Relaxed point defects in MgZn3S4 (P-43m)

Each is one defect in a periodic cell, named by the atoms that it adds and removes. Nearby atoms may have rearranged, and its site needn't be the most stable one. Unless it was free, the lattice is the bulk crystal's, which may come from another functional.

Li in place of one Zn atom (LiMg12S48Zn35, charge +1), relaxed in r2SCAN:
96
Lattice="5.4582 10.9164 5.4582 5.4582 5.4582 -10.9164 -5.4582 10.9164 -5.4582" pbc="T T T"
Zn 2.745 21.865 -13.606
Zn 3.001 16.058 -13.314
S 4.038 12.27 -12.264
S 1.354 14.929 -12.279
S 4.031 17.801 -12.333
Zn 2.732 13.619 -10.87
Mg -0.02 16.387 -10.892
Mg 5.443 16.393 -10.919
Zn 2.733 19.16 -10.847
S 6.247 7.474 -9.832
S 4.665 8.886 -9.822
S 1.35 12.311 -9.506
S -1.384 14.945 -9.541
S 4.043 14.983 -9.525
S 1.405 17.773 -9.515
S 4.115 20.438 -9.474
Zn 2.715 5.453 -8.154
Zn 5.466 13.656 -8.228
Zn 2.723 16.389 -8.175
Zn 5.484 19.094 -8.154
Zn 2.744 21.843 -8.196
Zn 5.438 24.536 -8.237
Zn -0.063 13.669 -8.143
Zn 2.425 11.243 -7.833
Li 5.479 8.19 -7.699
S 1.366 9.514 -6.854
S 1.39 14.977 -6.854
S 6.847 14.963 -6.879
S 1.408 20.441 -6.883
S 4.089 23.224 -6.864
S 3.961 6.783 -6.754
S -1.463 12.318 -6.81
S 4.099 12.346 -6.815
S 4.067 17.767 -6.844
S 6.922 20.405 -6.809
S 6.963 9.624 -6.742
Zn -2.789 13.831 -5.606
Mg 10.799 16.393 -5.554
Zn 8.247 18.914 -5.603
Zn 8.194 13.656 -5.462
Mg -0.014 16.385 -5.463
Mg 5.474 16.37 -5.46
Zn 2.715 19.104 -5.476
Mg 5.453 21.79 -5.473
Zn 2.733 24.553 -5.493
Zn 2.728 8.183 -5.429
Mg -0.045 10.92 -5.427
Mg 5.501 10.93 -5.399
Zn 2.726 13.698 -5.423
S 1.341 6.892 -4.085
S -1.416 9.477 -4.058
S 4.046 9.534 -4.057
S 1.39 12.309 -4.078
S -1.448 14.987 -4.089
S 9.521 15.005 -4.062
S 1.389 17.786 -4.07
S 6.891 17.779 -4.08
S 4.041 20.44 -4.066
S 6.876 12.355 -4.031
S 4.066 14.997 -4.05
Zn 2.773 5.526 -2.861
Zn -0.016 13.66 -2.792
Zn 5.444 19.098 -2.788
Zn -0.002 8.14 -2.682
Zn 5.462 8.203 -2.741
Zn 2.715 10.914 -2.723
Zn 5.443 13.646 -2.717
Zn 2.713 16.39 -2.739
Zn 0.012 19.129 -2.736
Zn 2.707 21.843 -2.744
S 1.404 4.136 -1.626
S 4.063 6.848 -1.442
S 1.368 9.518 -1.396
S 4.037 12.315 -1.403
S 1.363 14.98 -1.441
S 6.834 14.96 -1.395
S -1.365 17.814 -1.395
S 4.058 17.79 -1.423
S 1.397 20.468 -1.372
Mg 0.109 5.421 -0.086
Zn 2.718 8.152 -0.041
Mg 5.446 10.9 -0.038
Zn 2.693 13.654 -0.04
Mg -0.008 16.37 -0.012
Mg 5.446 16.38 -0.029
Zn 2.693 19.069 -0.024
S 4.061 9.467 1.332
S 6.863 12.291 1.34
S 4.028 14.986 1.341
S 1.39 6.834 1.384
S 1.367 12.326 1.365
S 1.402 17.752 1.395
Zn 2.668 10.826 2.595
Zn 5.447 13.635 2.608
Zn 2.733 16.348 2.72
S 4.034 12.218 3.83

Ge in place of one S atom (GeMg6S23Zn18, charge -2), relaxed in r2SCAN:
48
Lattice="-5.4582 -5.4582 5.4582 -5.4582 5.4582 5.4582 -5.4582 0 -10.9164" pbc="T T T"
Zn -8.14 0.044 -8.22
S -6.896 1.441 -6.842
Mg -5.43 0.038 -5.547
Zn -8.226 -2.741 -5.399
Mg -10.891 -0.048 -5.438
Zn -8.199 2.732 -5.439
Ge -9.567 -4.09 -4.114
S -6.769 -1.311 -4.063
S -9.512 1.383 -4.06
Zn -10.855 -2.739 -2.781
Zn -2.736 -0.002 -2.778
Zn -5.437 2.692 -2.753
Zn -5.488 -2.706 -2.719
Zn -13.662 0.046 -2.685
Zn -8.177 -0.022 -2.729
Zn -10.887 2.73 -2.743
S -4.029 -1.405 -1.4
S -12.282 1.438 -1.432
S -6.827 1.379 -1.385
S -9.485 3.997 -1.36
S -6.799 -4.038 -1.335
S -9.521 -1.299 -1.322
Zn -8.177 -2.687 -0.035
Mg -10.985 0.04 0.041
Mg -5.439 -0.025 -0.008
Zn -8.202 2.675 0.011
S -4.046 1.395 1.346
S -9.491 -4.057 1.353
S -12.28 -1.456 1.422
S -6.853 -1.372 1.412
S -9.533 1.394 1.444
S -6.852 4.012 1.4
Zn -13.697 0.046 2.679
Zn -8.205 -0.007 2.745
Zn -5.44 2.673 2.718
Zn -5.446 -2.697 2.765
S -6.903 -4.057 3.996
S -4.033 -1.323 3.993
S -4.077 4.008 4.014
S -9.523 -1.415 4.065
S -6.853 1.367 4.071
Mg -5.509 5.41 5.399
Zn -8.142 -2.713 5.464
Mg -10.918 -0.02 5.477
Zn -8.203 2.682 5.478
S -6.89 4.008 6.837
S -6.919 -1.331 6.87
S -9.562 1.395 6.879

Ge in place of one S atom (GeMg6S23Zn18), relaxed in r2SCAN:
48
Lattice="-5.4582 -5.4582 5.4582 -5.4582 5.4582 5.4582 -5.4582 0 -10.9164" pbc="T T T"
S -6.694 -1.254 -9.598
S -6.837 1.365 -6.823
Zn -8.483 -3.006 -6.026
Mg -10.749 -5.287 -5.587
Mg -10.894 -0.04 -5.468
Mg -5.664 -0.214 -5.383
Zn -8.142 2.704 -5.434
S -9.479 1.348 -4.081
S -4.186 1.241 -4.041
Ge -9.123 -3.692 -3.851
S -7.237 -1.765 -3.945
Zn -10.815 2.782 -2.828
Zn -10.908 -2.667 -2.663
Zn -2.749 -0.047 -2.724
Zn -5.484 2.643 -2.703
Zn -5.531 -2.786 -2.579
Zn -8.303 -0.072 -2.618
S -12.204 1.391 -1.57
S -14.901 -1.396 -1.405
S -4.087 -1.396 -1.353
S -6.914 1.346 -1.37
S -9.542 4.052 -1.343
S -6.819 -4.097 -1.167
S -9.635 -1.328 -1.195
Mg -5.501 -0.012 0.041
Zn -8.218 2.707 0.036
Zn -8.325 -2.793 0.064
Mg -11.046 0.087 0.133
S -6.972 -1.389 1.383
S -4.059 1.427 1.357
S -6.848 4.011 1.442
S -12.319 -1.457 1.48
S -9.573 1.444 1.482
Zn -5.525 -2.694 2.62
Zn -2.652 0.081 2.631
Zn -13.562 0.003 2.839
Zn -8.227 0.024 2.765
Zn -5.428 2.711 2.766
S -4.096 -1.296 3.849
S -6.857 -4.043 3.994
S -9.546 -1.429 4.05
S -6.845 1.397 4.086
Zn -8.18 -2.727 5.414
Zn -8.111 2.796 5.467
Mg -10.845 -0.058 5.564
S -6.865 -1.42 6.823
S -9.466 1.452 6.861
Zn -8.147 -0.016 8.115

Ge in place of one S atom (GeMg6S23Zn18, charge +2), relaxed in r2SCAN:
48
Lattice="-5.4582 -5.4582 5.4582 -5.4582 5.4582 5.4582 -5.4582 0 -10.9164" pbc="T T T"
S -6.84 -1.369 -9.513
S -6.892 1.417 -6.834
Zn -8.226 -2.685 -5.667
Mg -10.856 0.038 -5.421
Mg -5.504 -0.022 -5.425
Zn -8.068 2.755 -5.303
S -6.928 -1.451 -4.09
S -9.459 1.437 -4.055
Zn -8.14 0.028 -2.751
Zn -10.798 2.807 -2.764
Zn -5.508 -2.737 -2.732
Zn -2.869 0.125 -2.73
Zn -13.562 0.167 -2.719
Zn -11.22 -2.391 -2.403
S -6.913 -4.078 -1.416
S -9.475 -1.384 -1.413
S -4.049 -1.404 -1.391
S -6.844 1.418 -1.365
S -12.145 1.468 -1.447
S -9.505 4.028 -1.276
S -14.723 -0.917 -0.921
Zn -8.182 -2.742 0.009
Mg -5.477 -0.041 -0.016
Mg -10.796 0.068 0.025
Zn -8.175 2.707 0.07
Ge -14.584 0.756 0.768
S -9.573 -4.026 1.369
S -6.887 -1.383 1.417
S -4.052 1.398 1.37
S -12.145 -1.371 1.451
S -9.469 1.426 1.491
S -6.848 4.134 1.509
Zn -5.746 2.388 2.423
Zn -5.5 -2.698 2.747
Zn -2.727 0.033 2.702
Zn -10.849 -2.728 2.817
Zn -13.673 -0.165 2.814
Zn -8.194 -0.008 2.786
S -4.094 -1.311 3.989
S -6.882 -4.032 4.087
S -9.497 -1.372 4.127
S -6.857 1.469 4.16
Mg -6.216 4.66 4.626
Zn -8.192 -2.701 5.478
Mg -10.943 0.027 5.452
Zn -8.31 2.728 5.596
S -6.884 -1.337 6.865
S -9.582 1.389 6.921

Ge in place of one S atom (GeMg6S23Zn18, charge +4), relaxed in r2SCAN:
48
Lattice="-5.4582 -5.4582 5.4582 -5.4582 5.4582 5.4582 -5.4582 0 -10.9164" pbc="T T T"
S -6.747 -1.307 -9.378
Ge -5.166 0.314 -8.553
S -6.771 1.303 -6.957
Zn -7.899 -2.422 -5.777
Mg -5.462 0.012 -5.278
Zn -8.298 2.862 -5.319
S -9.475 1.366 -4.089
S -6.894 -1.437 -4.019
Zn -2.737 0.101 -2.767
Zn -8.177 0.025 -2.71
Zn -10.863 2.542 -2.729
Zn -11.239 -2.264 -2.436
S -14.873 -1.433 -1.466
S -9.608 4.186 -1.498
S -6.814 -4.012 -1.364
S -9.481 -1.382 -1.387
S -4.032 -1.335 -1.433
S -12.288 1.361 -1.381
S -6.868 1.46 -1.429
Mg -5.501 -0.002 -0.051
Zn -8.171 -2.71 0.042
Mg -10.814 0.059 0.045
Zn -7.98 2.619 0.194
S -4.062 1.402 1.287
S -9.502 -4.012 1.397
S -12.218 -1.424 1.355
S -6.856 -1.365 1.386
S -9.475 1.449 1.434
S -6.801 4.132 1.444
Zn -5.371 2.693 2.631
Zn -5.494 -2.702 2.682
Zn -8.152 0.009 2.732
Zn -2.947 0.041 2.691
Zn -10.871 2.739 2.73
Zn -10.823 -2.725 2.777
Zn -13.156 -0.312 3.052
S -6.838 -4.008 4.049
S -4.103 -1.389 4.048
S -6.795 1.467 4.031
S -9.5 -1.338 4.063
Mg -6.002 4.861 4.803
Zn -8.374 2.564 5.247
Zn -8.206 -2.712 5.401
Mg -5.467 0.028 5.442
Mg -10.847 0.047 5.5
S -6.901 -1.348 6.798
S -9.486 1.48 6.881
Zn -8.187 0.069 8.133

Ge in place of one S atom (GeMg6S23Zn18, charge +3, atomic moments summing to 0.6 μB), relaxed in r2SCAN:
48
Lattice="-5.4582 -5.4582 5.4582 -5.4582 5.4582 5.4582 -5.4582 0 -10.9164" pbc="T T T"
S -6.861 -1.359 -9.507
S -6.907 1.398 -6.842
Zn -8.031 -2.589 -5.676
Mg -10.874 0.024 -5.429
Mg -5.498 0.015 -5.417
Zn -8.117 2.675 -5.33
S -6.891 -1.428 -4.051
S -9.494 1.416 -4.032
Zn -13.577 0.149 -2.779
Zn -10.841 2.816 -2.796
Zn -5.443 -2.712 -2.724
Zn -8.16 0.031 -2.723
Zn -2.875 0.164 -2.732
Zn -11.249 -2.392 -2.403
S -6.864 -4.025 -1.381
S -9.481 -1.41 -1.419
S -4.033 -1.375 -1.38
S -12.164 1.424 -1.44
S -6.866 1.451 -1.376
S -9.542 4.05 -1.312
S -14.772 -1.022 -1.025
Zn -8.178 -2.707 0.045
Mg -5.487 -0.017 -0.023
Mg -10.747 0.069 0.015
Zn -8.181 2.741 0.067
Ge -14.451 0.544 0.653
S -9.593 -3.982 1.374
S -6.873 -1.361 1.431
S -12.241 -1.311 1.39
S -4.07 1.401 1.385
S -9.457 1.436 1.484
S -6.874 4.159 1.498
Zn -5.772 2.405 2.409
Zn -2.769 0.014 2.711
Zn -10.876 -2.699 2.818
Zn -5.527 -2.709 2.758
Zn -8.178 0.009 2.798
Zn -13.496 -0.193 3.005
S -4.086 -1.382 4.046
S -6.879 -4.044 4.102
S -9.508 -1.362 4.116
S -6.855 1.488 4.168
Mg -6.284 4.625 4.613
Zn -8.208 -2.719 5.47
Mg -10.918 0.026 5.479
Zn -8.322 2.728 5.599
S -6.896 -1.35 6.852
S -9.591 1.408 6.932

Ge in place of one S atom (GeMg12S47Zn36, charge -1, atomic moments summing to 0.5 μB), relaxed in r2SCAN:
96
Lattice="5.4582 10.9164 5.4582 5.4582 5.4582 -10.9164 -5.4582 10.9164 -5.4582" pbc="T T T"
Zn 0.018 13.656 -13.618
S 1.421 14.905 -12.25
Mg 0.018 16.401 -10.977
Zn 2.726 19.118 -10.959
Zn 2.724 8.228 -10.911
Mg 0.005 10.933 -10.913
Zn 2.766 13.613 -10.89
S -1.373 15.007 -9.554
S 3.976 9.591 -9.5
S 1.403 12.322 -9.522
S 6.864 12.309 -9.509
S 4.077 14.981 -9.507
S 1.396 17.789 -9.539
S 4.05 20.454 -9.529
Zn 2.729 5.482 -8.167
Zn 0.001 8.205 -8.183
Zn 5.355 8.162 -8.224
Zn -2.709 10.943 -8.184
Zn 2.691 10.952 -8.151
Zn 5.471 13.643 -8.179
Zn 0.027 13.681 -8.23
Zn 2.727 16.395 -8.21
Zn 5.446 19.125 -8.206
Zn 2.722 21.845 -8.194
S -1.335 12.344 -6.936
S 1.405 15.005 -6.868
S 4.065 17.782 -6.866
S 1.39 20.449 -6.861
S 6.84 20.451 -6.87
S 4.051 23.231 -6.854
S 3.978 6.884 -6.794
S 1.363 9.548 -6.831
S 6.83 9.547 -6.84
S 4.056 12.337 -6.839
S 6.866 14.986 -6.848
Zn -2.764 13.622 -5.556
Zn 2.731 2.746 -5.456
Mg 0.001 5.474 -5.453
Zn 2.708 13.662 -5.458
Mg 0.009 16.394 -5.459
Mg 5.462 16.389 -5.459
Mg 10.892 16.366 -5.478
Zn 2.734 19.119 -5.472
Zn -2.703 8.199 -5.44
Zn 2.684 8.221 -5.431
Mg -0.06 10.943 -5.44
Mg 5.458 10.933 -5.45
Zn 8.197 13.65 -5.444
S 1.394 6.862 -4.054
S 4.047 9.545 -4.053
S 1.378 12.332 -4.062
S -1.379 15.007 -4.086
S 4.055 14.991 -4.067
S 1.408 17.795 -4.069
S 6.854 17.787 -4.061
S 4.063 20.441 -4.073
S -1.335 9.449 -4.038
S 6.846 12.335 -4.05
Ge -3.979 12.4 -3.978
S 9.513 14.979 -4.035
Zn 2.765 5.492 -2.767
Zn 5.458 8.203 -2.75
Zn -2.755 10.83 -2.754
Zn 0.007 2.77 -2.731
Zn -2.727 5.474 -2.726
Zn 0.024 8.155 -2.695
Zn 2.705 10.936 -2.731
Zn -0.042 13.66 -2.731
Zn 5.442 13.66 -2.724
Zn -2.722 16.344 -2.723
Zn 2.721 16.387 -2.735
Zn 0.013 19.11 -2.718
S 1.417 4.133 -1.48
S -1.374 6.823 -1.374
S 4.077 6.879 -1.403
S 1.408 9.521 -1.382
S -1.375 12.308 -1.375
S 4.049 12.323 -1.392
S 1.388 14.996 -1.407
S 6.84 14.981 -1.395
S -1.395 17.782 -1.395
S 4.061 17.773 -1.406
S 1.421 20.439 -1.4
Mg 0.023 5.408 0.024
Zn 2.735 8.183 0.012
Mg 0.007 10.928 0.006
Mg 5.457 10.93 0.005
Zn 2.711 13.666 -0.011
Mg 0.002 16.388 0.002
S 4.067 9.527 1.408
S 1.401 12.329 1.401
S 6.855 12.328 1.398
S 4.047 14.992 1.384
S 1.399 17.784 1.4
Zn 2.732 10.939 2.732
S 4.052 12.349 4.054

Ge in place of one S atom (GeMg12S47Zn36, charge +1, atomic moments summing to 0.6 μB), relaxed in r2SCAN:
96
Lattice="5.4582 10.9164 5.4582 5.4582 5.4582 -10.9164 -5.4582 10.9164 -5.4582" pbc="T T T"
Ge 1.576 18.26 -14.476
S 1.507 20.073 -12.681
S 4.034 12.304 -12.293
S 1.398 15.006 -12.329
S 4.052 23.213 -12.306
Mg 5.44 10.912 -10.896
Zn 2.714 13.65 -10.915
Mg -0.027 16.382 -10.933
Zn 2.809 19.024 -10.946
S 3.84 9.629 -9.587
S 1.411 17.764 -9.563
S 4.029 20.436 -9.559
S 1.327 12.371 -9.534
S 4.085 14.949 -9.53
S -1.434 14.989 -9.53
S 6.888 17.78 -9.479
S 6.83 23.238 -9.509
Zn 4.796 7.918 -8.471
Zn -2.772 10.934 -8.153
Zn 2.6 10.994 -8.162
Zn 5.47 13.619 -8.19
Zn -0.024 13.699 -8.185
Zn 2.756 16.371 -8.229
Zn 8.201 16.375 -8.156
Zn 0.018 19.095 -8.219
Zn 5.419 19.104 -8.216
Zn 2.703 21.839 -8.218
Zn 8.162 21.838 -8.183
Zn 5.443 24.555 -8.17
S 4.086 12.259 -6.879
S 1.441 14.973 -6.884
S 6.852 14.966 -6.856
S 4.035 17.786 -6.869
S 1.392 20.437 -6.875
S 6.76 20.476 -6.895
S 4.009 23.243 -6.869
S 3.838 6.766 -6.781
S 1.343 9.535 -6.841
S -1.401 12.333 -6.846
S 9.483 17.831 -6.82
Mg 5.506 10.716 -5.663
Zn 2.76 13.623 -5.487
Zn 8.155 13.615 -5.46
Zn -2.539 13.804 -5.49
Mg 5.425 16.367 -5.488
Mg 0.138 16.459 -5.497
Zn 2.731 19.141 -5.459
Zn 8.038 19.14 -5.51
Mg 5.398 21.862 -5.452
Zn -2.759 8.201 -5.425
Zn 2.615 8.202 -5.403
Mg -0.022 10.933 -5.432
Mg 10.754 16.423 -5.378
S 6.8 12.202 -4.179
S 4.091 9.482 -4.13
S 1.445 12.288 -4.084
S -1.198 15.044 -4.075
S 4.051 14.966 -4.077
S 6.789 17.772 -4.069
S 1.34 6.823 -4.032
S -1.392 9.516 -4.033
S 9.451 14.957 -4.015
S 1.432 17.842 -4.004
S 4.027 20.469 -4.028
Zn 2.768 10.878 -2.763
Zn 5.411 13.548 -2.807
Zn -2.636 16.359 -2.806
Zn -0.001 2.745 -2.709
Zn 2.721 5.47 -2.724
Zn -0.015 8.159 -2.694
Zn 0.12 13.637 -2.729
Zn 8.021 16.295 -2.721
Zn 2.754 16.382 -2.724
Zn -0.005 19.145 -2.673
Zn 5.416 19.116 -2.718
Zn -2.538 10.897 -2.585
S 1.407 4.062 -1.358
S 4.095 6.844 -1.414
S 1.447 9.472 -1.42
S 4.048 12.273 -1.403
S 6.743 14.887 -1.412
S 1.448 14.986 -1.377
S 4.036 17.8 -1.369
S -1.193 12.291 -1.321
S 1.349 20.533 -1.273
Zn 2.768 8.162 0
Mg 5.457 10.902 0.005
Zn 2.749 13.625 0.01
Zn 8.142 13.645 0.005
Mg 0.011 16.364 -0.004
Mg 5.415 16.353 -0.005
Mg 0.131 10.84 0.064
S 1.423 6.828 1.396
S 4.063 9.518 1.423
S 6.828 12.316 1.421
S 4.048 14.973 1.429

P in place of one S atom (Mg6PS23Zn18, charge +1), relaxed in r2SCAN:
48
Lattice="-5.4582 -5.4582 5.4582 -5.4582 5.4582 5.4582 -5.4582 0 -10.9164" pbc="T T T"
S -9.563 -1.432 -6.803
S -6.954 1.402 -6.849
Zn -8.092 -2.82 -5.558
Mg -5.458 -0.016 -5.521
Mg -10.911 -0.011 -5.409
Zn -8.059 2.808 -5.306
P -9.218 -4.591 -4.586
S -6.86 -1.42 -4.133
S -9.47 1.427 -4.116
Zn -8.156 -0.005 -2.807
Zn -10.775 2.836 -2.813
Zn -2.809 -0.026 -2.743
Zn -5.362 2.607 -2.671
Zn -13.575 0.207 -2.639
Zn -11.217 -2.506 -2.505
S -9.485 -1.461 -1.493
S -12.062 1.485 -1.485
S -6.845 -4.058 -1.438
S -4.085 -1.434 -1.406
S -6.864 1.355 -1.401
S -9.437 4.12 -1.444
S -14.674 -0.726 -0.724
Zn -8.212 2.731 -0.061
Zn -8.177 -2.777 -0.022
Mg -5.481 -0.051 -0.015
Mg -10.816 -0.001 -0.032
Mg -0.467 0.098 0.086
S -9.514 -4.11 1.346
S -12.048 -1.468 1.447
S -6.893 -1.41 1.392
S -9.481 1.412 1.391
S -4.11 1.402 1.426
S -6.891 4.073 1.392
S -1.537 -1.457 1.466
Zn -5.839 2.417 2.478
Zn -13.49 -0.063 2.63
Zn -8.247 -0.047 2.725
Zn -10.935 2.723 2.674
Zn -5.5 -2.707 2.753
Zn -2.85 -0.036 2.784
S -7.02 -3.985 4.004
S -9.559 -1.393 4.091
S -6.927 1.349 4.129
Zn -8.271 -2.681 5.48
Mg -10.947 0.016 5.455
Zn -8.299 2.692 5.497
S -6.968 -1.342 6.899
S -9.586 1.373 6.922

P in place of one S atom (Mg6PS23Zn18, charge +3), relaxed in r2SCAN:
48
Lattice="-5.4582 -5.4582 5.4582 -5.4582 5.4582 5.4582 -5.4582 0 -10.9164" pbc="T T T"
S -6.62 -0.872 -9.269
S -7.109 1.438 -6.578
Zn -7.914 -2.393 -5.79
Mg -10.927 -0.015 -5.395
Mg -5.553 0.15 -5.309
Zn -8.334 2.849 -5.294
S -12.236 -1.51 -4.037
S -6.885 -1.424 -4.044
S -9.597 1.443 -3.984
P -10.344 -5.084 -3.354
Zn -13.545 -0.03 -2.825
Zn -2.68 0.049 -2.767
Zn -8.271 -0.028 -2.726
Zn -10.955 2.724 -2.73
Zn -11.118 -2.921 -2.537
S -9.672 4.582 -1.719
S -9.553 -1.52 -1.479
S -4.017 -1.359 -1.479
S -6.865 1.392 -1.467
S -12.294 1.411 -1.408
S -6.726 -3.97 -1.341
Mg -10.836 -0.029 -0.076
Mg -5.437 -0.016 -0.066
Zn -8.202 -2.703 -0.007
Zn -7.843 2.426 0.28
S -6.839 -1.383 1.325
S -4.083 1.419 1.318
S -9.465 -4.031 1.413
S -12.198 -1.425 1.365
S -9.501 1.373 1.378
S -6.813 4.104 1.379
Zn -5.462 -2.693 2.634
Zn -8.146 -0.062 2.707
Zn -10.856 2.75 2.669
Zn -5.406 2.739 2.666
Zn -10.813 -2.732 2.765
Zn -2.917 0.22 2.874
Zn -13.057 -0.187 2.963
S -6.828 -3.99 3.993
S -4.123 -1.377 4.034
S -6.773 1.369 3.998
S -9.476 -1.371 4.079
Zn -8.412 2.452 5.076
Zn -8.158 -2.719 5.451
Mg -10.808 0.031 5.507
S -9.394 1.47 6.858
S -9.422 -1.423 9.407
Mg -10.926 -0.096 10.542

P in place of one S atom (Mg6PS23Zn18, charge +2, atomic moments summing to 0.5 μB), relaxed in r2SCAN:
48
Lattice="-5.4582 -5.4582 5.4582 -5.4582 5.4582 5.4582 -5.4582 0 -10.9164" pbc="T T T"
S -6.183 -0.752 -9.13
Zn -8.183 0.234 -8.091
S -6.914 1.461 -6.626
Zn -7.889 -2.408 -5.821
Mg -10.863 -0.001 -5.442
Mg -5.451 0.002 -5.336
Zn -8.207 2.825 -5.307
S -6.931 -1.441 -4.039
S -9.525 1.421 -4.026
P -10.132 -4.69 -3.551
Zn -2.73 0.007 -2.812
Zn -8.225 0.006 -2.688
Zn -5.439 2.728 -2.687
Zn -11.093 -2.717 -2.647
Zn -10.689 2.718 -2.561
S -14.861 -1.424 -1.475
S -4.077 -1.392 -1.484
S -12.283 1.405 -1.465
S -6.901 -4.065 -1.412
S -9.579 -1.427 -1.44
S -6.84 1.37 -1.4
S -9.435 3.976 -1.118
Zn -8.232 -2.726 -0.04
Mg -10.913 -0.012 0.016
Mg -5.436 -0.018 -0.027
Zn -8.07 2.611 0.142
S -6.871 -1.392 1.317
S -4.006 1.388 1.336
S -9.513 -4.02 1.415
S -9.507 1.341 1.441
S -6.791 4.048 1.448
S -12.288 -1.367 1.472
Zn -5.468 -2.674 2.601
Zn -8.165 -0.074 2.712
Zn -10.956 2.663 2.683
Zn -5.377 2.703 2.678
Zn -13.636 -0.164 2.879
S -6.889 -3.965 3.938
S -4.045 -1.347 3.944
S -6.772 1.357 4.01
S -9.513 -1.378 4.079
Zn -8.472 2.401 5.037
Zn -8.18 -2.692 5.428
Mg -10.955 -0.008 5.443
S -6.832 -1.399 6.81
S -9.492 1.427 6.805
Zn -8.141 0.015 8.078
Mg -10.996 -0.066 10.452

P in place of one S atom (Mg12PS47Zn36, charge -1), relaxed in r2SCAN:
96
Lattice="5.4582 10.9164 5.4582 5.4582 5.4582 -10.9164 -5.4582 10.9164 -5.4582" pbc="T T T"
Zn 0.012 13.675 -13.636
S 1.422 14.965 -12.297
Mg 0.01 16.392 -10.958
Zn 2.728 19.119 -10.951
Zn 2.76 8.201 -10.902
Mg 0.005 10.922 -10.919
Zn 2.733 13.637 -10.92
S 4.04 9.547 -9.494
S 1.393 12.323 -9.525
S -1.388 14.997 -9.544
S 4.064 14.976 -9.516
S 1.396 17.788 -9.535
S 4.056 20.449 -9.524
Zn 2.761 5.476 -8.171
Zn 0.002 8.193 -8.188
Zn 5.514 8.15 -8.243
Zn -2.71 10.934 -8.156
Zn 2.708 10.924 -8.189
Zn 5.46 13.635 -8.191
Zn -0.009 13.657 -8.208
Zn 2.721 16.386 -8.207
Zn 5.454 19.118 -8.197
Zn 2.728 21.841 -8.189
S -1.376 12.348 -6.871
S 4.05 12.321 -6.855
S 1.397 14.989 -6.872
S 6.851 14.977 -6.857
S 4.064 17.775 -6.865
S 1.392 20.441 -6.86
S 6.858 20.433 -6.855
S 4.061 23.236 -6.857
S 4.044 6.892 -6.837
S 1.374 9.538 -6.849
S 6.845 9.555 -6.833
Zn 2.729 2.735 -5.457
Mg -0.002 5.464 -5.455
Zn 2.708 8.199 -5.467
Mg 5.449 10.928 -5.453
Zn 8.182 13.638 -5.456
Zn 2.712 13.653 -5.466
Mg 0.006 16.386 -5.468
Mg 5.466 16.385 -5.456
Zn 2.737 19.114 -5.466
Zn -2.717 8.217 -5.446
Mg -0.039 10.931 -5.448
Zn -2.781 13.606 -5.402
S 1.393 6.864 -4.065
S 4.045 9.531 -4.062
P -4.084 12.304 -4.085
S 1.382 12.33 -4.062
S -1.373 15.012 -4.072
S 4.057 14.982 -4.067
S 9.494 14.958 -4.059
S 1.409 17.778 -4.075
S 6.866 17.778 -4.055
S 4.062 20.443 -4.064
S -1.38 9.508 -4.037
S 6.842 12.319 -4.05
Zn -2.783 10.984 -2.781
Zn 0.018 2.743 -2.698
Zn -2.729 5.46 -2.73
Zn 2.729 5.464 -2.75
Zn -0.003 8.179 -2.727
Zn 5.451 8.195 -2.746
Zn 2.71 10.927 -2.737
Zn -0.034 13.661 -2.729
Zn 5.452 13.656 -2.723
Zn -2.722 16.352 -2.723
Zn 2.727 16.382 -2.731
Zn 0.004 19.097 -2.735
S 1.423 4.089 -1.416
S -1.389 6.84 -1.391
S 4.062 6.863 -1.409
S 1.401 9.517 -1.394
S -1.375 12.319 -1.376
S 4.052 12.317 -1.395
S 1.394 14.99 -1.402
S 6.853 14.985 -1.396
S -1.396 17.774 -1.396
S 4.061 17.777 -1.398
S 1.402 20.416 -1.423
Mg 0.007 5.426 0.006
Zn 2.727 8.177 0.002
Mg 0 10.918 0
Mg 5.462 10.927 0.007
Zn 2.721 13.66 -0.004
Mg 0.005 16.389 0.004
S 1.4 6.843 1.399
S 4.061 9.52 1.393
S 1.392 12.326 1.391
S 6.863 12.319 1.407
S 4.064 14.975 1.4
S 1.403 17.786 1.402
Zn 2.719 10.926 2.719
S 4.038 12.317 4.037
Mg 5.446 10.905 5.444
